Relaxed structures from a DFT study of gaseous GaCl2(PH3); name: dichloro(phosphine)gallium

They can include metastable forms and fragments. An ion may have rearranged or come apart. Learned potentials proposed many of the starting structures.

The neutral form of GaCl2(PH3) (2 Cl, 1 Ga, 3 H and 1 P atoms, doublet), relaxed in ωB97X-D3(BJ):
7
pbc="F F F"
Ga -1.688 0.262 -0.16
Cl -1.976 -1.533 1.068
Cl -1.387 2.098 1.004
P 0.782 -0.133 -0.455
H 1.48 -0.234 0.759
H 1.231 -1.296 -1.104
H 1.557 0.836 -1.113

The cation of GaCl2(PH3) (2 Cl, 1 Ga, 3 H and 1 P atoms, charge +1, singlet), relaxed in ωB97X-D3(BJ):
7
pbc="F F F"
Ga -1.163 0.197 0.729
Cl -2.185 -1.568 1.095
Cl -1.418 2.197 1.212
P 0.836 -0.15 -0.546
H 1.98 -0.215 0.261
H 0.847 -1.337 -1.289
H 1.103 0.876 -1.462

The anion of GaCl2(PH3) (2 Cl, 1 Ga, 3 H and 1 P atoms, charge -1, singlet), relaxed in ωB97X-D3(BJ):
7
pbc="F F F"
Ga -2.368 0.207 0.259
Cl -1.216 -1.688 1.182
Cl -1.277 1.881 1.556
P 0.691 0.014 -0.896
H 1.127 0.222 0.425
H 1.23 -1.287 -1.024
H 1.814 0.65 -1.502
